Relaxed structures: Pm-3m LaPb3(111) on Imm2 Cu2GeTe3(101)

1 cell of LaPb3(111) on 1 of Cu2GeTe3(101), with [1-10] along [11-1]; the film is strained by +4.6% and +4.5% in the plane and −3.7% along its normal. The learned potential PET-MAD placed the film on the substrate, for up to three pairs of terminations. DFT then relaxed up to 6 Å on each side of the interface, with the rest of the substrate held and the rest of the film rigid, and the same atoms of each slab alone.

The interface (8 Cu, 4 Ge, 5 La, 15 Pb and 12 Te atoms), relaxed in r2SCAN+rVV10:
44
Lattice="7.2717 0 0 3.63 6.3009 0 0 0 38.4" pbc="T T F"
Te 7.251 0.052 6.842
Te 3.593 2.085 6.822
Te 7.313 4.241 6.815
Ge 4.849 4.207 7.633
Cu 4.845 0.038 7.722
Cu 8.465 2.137 7.717
Te 1.265 2.162 10.278
Te 8.396 6.283 10.281
Te 4.787 4.301 10.37
Ge 6.072 2.075 11.112
Cu 2.389 0.084 11.198
Cu 9.637 4.272 11.198
Te 2.475 0.035 13.737
Te 9.595 4.149 13.734
Te 5.982 2.193 13.842
Ge 3.624 6.256 14.539
Cu 3.565 2.136 14.638
Cu 7.237 4.263 14.653
Te 7.157 0.098 17.212
Te 3.511 2.103 17.191
Te 7.25 4.278 17.247
Cu 8.383 2.182 18.06
Cu 4.751 0.062 18.154
Ge 4.724 4.187 18.253
Pb 5.064 1.333 20.509
Pb 1.438 1.324 20.582
La 6.932 4.42 20.556
Pb 3.201 4.813 20.718
Pb 6.925 2.38 23.29
Pb 5.121 5.541 23.301
Pb 8.645 5.604 23.34
La 3.267 2.427 23.36
Pb 3.285 0.34 26.039
La 6.921 0.34 26.039
Pb 5.1 3.49 26.039
Pb 8.736 3.49 26.039
La 6.91 4.544 28.713
Pb 1.383 1.351 28.813
Pb 5.173 1.35 28.814
Pb 3.281 4.632 28.816
La 3.272 2.445 31.322
Pb 6.918 2.308 31.598
Pb 4.971 5.675 31.603
Pb 8.852 5.667 31.599

The slab of Imm2 Cu2GeTe3(101) alone (8 Cu, 4 Ge and 12 Te atoms), relaxed in r2SCAN+rVV10:
24
Lattice="7.2717 0 0 3.63 6.3009 0 0 0 25.6" pbc="T T F"
Te 3.593 2.085 6.939
Te 7.313 4.241 6.933
Te 7.251 0.052 6.96
Cu 4.845 0.038 7.839
Cu 8.465 2.137 7.834
Ge 4.849 4.207 7.75
Te 1.265 2.162 10.396
Te 8.396 6.283 10.399
Te 4.787 4.301 10.487
Ge 6.072 2.075 11.229
Cu 2.389 0.084 11.315
Cu 9.637 4.272 11.315
Te 2.491 0.097 13.84
Te 9.569 4.188 13.839
Te 5.973 2.243 13.931
Ge 3.635 6.287 14.649
Cu 3.573 2.199 14.799
Cu 7.208 4.301 14.801
Te 7.213 0.091 17.305
Te 3.596 2.295 17.347
Te 7.109 4.325 17.349
Cu 4.746 0.126 17.563
Cu 8.414 2.245 17.564
Ge 4.768 4.32 18.656

The strained slab of Pm-3m LaPb3(111) alone (5 La and 15 Pb atoms), relaxed in r2SCAN+rVV10:
20
Lattice="7.2717 0 0 3.63 6.3009 0 0 0 25.6" pbc="T T F"
Pb 1.263 1.284 7.264
Pb 5.209 1.271 7.279
Pb 3.223 4.713 7.278
La 6.862 4.519 7.53
Pb 6.865 2.349 10.035
Pb 4.982 5.609 10.034
La 3.232 2.422 10.099
Pb 8.692 5.578 10.055
Pb 3.235 0.321 12.799
La 6.871 0.321 12.799
Pb 5.05 3.471 12.799
Pb 8.686 3.471 12.799
La 6.86 4.525 15.472
Pb 1.333 1.332 15.572
Pb 5.123 1.331 15.574
Pb 3.231 4.613 15.575
La 3.222 2.426 18.082
Pb 6.868 2.289 18.358
Pb 8.802 5.648 18.359
Pb 4.921 5.656 18.362
